Relaxed surfaces of Fe3Ga3Si2 (P-1)

Miller indices refer to the conventional cell with roughly a = 4.7 Å, b = 6.3 Å, c = 7.4 Å, alpha = 104.0°, beta = 99.9°, gamma = 97.7°. A slab's termination, or an adsorbate's site, needn't be the most stable one. Unless it was free, the lattice is the bulk crystal's, which may come from another functional.

A (10-1) slab (24 Fe, 24 Ga and 16 Si atoms), relaxed in r2SCAN:
64
Lattice="7.9843 0 0 3.5914 11.8904 0 0 0 21.6834" pbc="T T F"
Ga 1.861 5.927 7.147
Ga 3.656 11.872 7.147
Si 8.148 4.045 7.235
Si 9.944 9.991 7.235
Fe 3.489 4.112 7.274
Ga 5.633 5.326 7.316
Fe 5.284 10.057 7.274
Ga 7.428 11.271 7.316
Ga 5.411 2.429 7.544
Ga 7.206 8.374 7.544
Si 2.102 2.29 7.702
Si 3.897 8.236 7.702
Fe 5.95 0.095 8.307
Fe 7.746 6.04 8.307
Fe 7.832 2.158 8.483
Fe 9.628 8.103 8.483
Fe 1.855 0.226 8.713
Fe 3.651 6.172 8.713
Fe 1.731 4.102 9.194
Fe 3.527 10.047 9.194
Ga 4.037 0.66 9.603
Ga 4.197 3.896 9.623
Ga 5.833 6.605 9.603
Ga 5.993 9.842 9.623
Si 7.346 4.144 9.702
Si 9.142 10.09 9.702
Ga 7.624 0.331 10.149
Fe 5.911 2.157 10.059
Ga 9.42 6.276 10.149
Fe 7.706 8.102 10.059
Si 1.637 2.06 10.177
Si 3.433 8.005 10.177
Si 2.052 4.099 11.506
Ga 4.049 5.827 11.534
Si 3.847 10.044 11.506
Ga 5.844 11.772 11.534
Fe 5.762 4.002 11.624
Fe 7.558 9.947 11.624
Si 4.326 2.014 11.982
Si 6.122 7.959 11.982
Ga 7.476 2.262 12.06
Ga 7.636 5.498 12.08
Ga 9.272 8.207 12.06
Ga 9.431 11.443 12.08
Fe 1.957 2.057 12.489
Fe 3.753 8.002 12.489
Fe 1.833 5.932 12.97
Fe 3.629 11.877 12.97
Fe 3.841 4.001 13.2
Fe 5.636 9.946 13.2
Fe 3.927 0.119 13.376
Fe 5.723 6.064 13.376
Si 1.587 3.868 13.981
Si 3.382 9.813 13.981
Ga 6.262 3.729 14.14
Ga 8.058 9.675 14.14
Ga 6.04 0.833 14.368
Fe 8.184 2.046 14.409
Si 3.525 2.113 14.449
Ga 7.836 6.778 14.368
Fe 9.98 7.992 14.409
Si 5.321 8.058 14.449
Ga 1.828 0.232 14.536
Ga 3.624 6.177 14.536

A (10-1) slab with N added as an adsorbate (24 Fe, 24 Ga, 1 N and 16 Si atoms, net moment 0.1 μB), relaxed in r2SCAN with the first 32 atoms held:
65
Lattice="7.9843 0 0 3.5914 11.8904 0 0 0 21.6834" pbc="T T F"
Ga 1.861 5.927 5.897
Ga 3.656 11.872 5.897
Si 8.148 4.045 5.985
Fe 3.489 4.112 6.024
Si 9.944 9.991 5.985
Fe 5.284 10.057 6.024
Ga 5.633 5.326 6.066
Ga 7.428 11.271 6.066
Ga 5.411 2.429 6.294
Ga 7.206 8.374 6.294
Si 2.102 2.29 6.452
Si 3.897 8.236 6.452
Fe 5.95 0.095 7.057
Fe 7.746 6.04 7.057
Fe 7.832 2.158 7.233
Fe 9.628 8.103 7.233
Fe 1.855 0.226 7.463
Fe 3.651 6.172 7.463
Fe 1.731 4.102 7.944
Fe 3.527 10.047 7.944
Ga 4.037 0.66 8.353
Ga 4.197 3.896 8.373
Ga 5.833 6.605 8.353
Ga 5.993 9.842 8.373
Si 7.346 4.144 8.452
Si 9.142 10.09 8.452
Fe 5.911 2.157 8.809
Fe 7.706 8.102 8.809
Ga 7.624 0.331 8.899
Si 1.637 2.06 8.927
Ga 9.42 6.276 8.899
Si 3.433 8.005 8.927
Si 2.064 4.098 10.235
Si 3.815 10.05 10.246
Ga 4.025 5.861 10.281
Ga 5.845 11.74 10.291
Fe 5.752 4.014 10.359
Fe 7.582 9.933 10.426
Si 4.313 2.036 10.72
Si 6.11 7.986 10.743
Ga 9.395 11.564 10.745
Ga 7.487 2.304 10.783
Ga 7.648 5.483 10.797
Ga 9.275 8.175 10.814
Fe 1.961 2.056 11.224
Fe 3.771 8.056 11.282
Fe 0.058 0.024 11.618
Fe 1.837 5.908 11.678
Fe 3.831 4.001 11.924
Fe 3.902 0.154 12.115
Fe 5.729 6.045 12.068
Fe 5.666 9.949 12.097
Si 1.572 3.882 12.701
Si 3.331 9.93 12.692
Ga 6.244 3.729 12.865
Ga 8.233 9.877 12.927
Ga 6.052 0.83 13.101
Fe 8.179 2.061 13.125
Ga 7.82 6.709 13.083
Si 3.49 2.136 13.196
Ga 3.648 6.147 13.216
Fe 9.928 7.888 13.202
Si 5.369 7.976 13.235
Ga 1.789 0.257 13.292
N 9.993 9.69 13.761

A (10-1) slab with O added as an adsorbate (24 Fe, 24 Ga, 1 O and 16 Si atoms, net moment 0.4 μB), relaxed in r2SCAN with the first 32 atoms held:
65
Lattice="7.9843 0 0 3.5914 11.8904 0 0 0 21.6834" pbc="T T F"
Ga 1.861 5.927 5.897
Ga 3.656 11.872 5.897
Si 8.148 4.045 5.985
Fe 3.489 4.112 6.024
Si 9.944 9.991 5.985
Fe 5.284 10.057 6.024
Ga 5.633 5.326 6.066
Ga 7.428 11.271 6.066
Ga 5.411 2.429 6.294
Ga 7.206 8.374 6.294
Si 2.102 2.29 6.452
Si 3.897 8.236 6.452
Fe 5.95 0.095 7.057
Fe 7.746 6.04 7.057
Fe 7.832 2.158 7.233
Fe 9.628 8.103 7.233
Fe 1.855 0.226 7.463
Fe 3.651 6.172 7.463
Fe 1.731 4.102 7.944
Fe 3.527 10.047 7.944
Ga 4.037 0.66 8.353
Ga 4.197 3.896 8.373
Ga 5.833 6.605 8.353
Ga 5.993 9.842 8.373
Si 7.346 4.144 8.452
Si 9.142 10.09 8.452
Fe 5.911 2.157 8.809
Fe 7.706 8.102 8.809
Ga 7.624 0.331 8.899
Si 1.637 2.06 8.927
Ga 9.42 6.276 8.899
Si 3.433 8.005 8.927
Si 3.838 10.048 10.232
Si 2.051 4.103 10.262
Ga 4.026 5.845 10.304
Ga 5.856 11.766 10.282
Fe 5.758 3.999 10.373
Fe 7.564 9.934 10.354
Si 4.334 1.993 10.74
Si 6.105 7.958 10.684
Ga 7.472 2.25 10.794
Ga 7.647 5.503 10.796
Ga 9.286 8.203 10.841
Ga 9.465 11.286 10.934
Fe 1.961 2.056 11.235
Fe 3.764 8.043 11.281
Fe 1.827 5.922 11.741
Fe 3.64 11.875 11.664
Fe 5.61 9.934 11.937
Fe 3.844 3.986 11.959
Fe 3.94 0.088 12.119
Fe 5.741 6.028 12.103
Si 1.591 3.86 12.734
Si 3.504 9.91 12.783
Ga 6.284 3.706 12.881
Ga 7.86 9.572 12.879
Ga 6.056 0.824 13.108
Fe 8.202 2.03 13.136
Ga 7.857 6.682 13.133
Si 5.494 8.022 13.128
Si 3.514 2.075 13.213
Ga 3.65 6.209 13.23
Ga 1.827 0.205 13.255
Fe 9.926 7.994 13.277
O 10.662 9.521 14.117
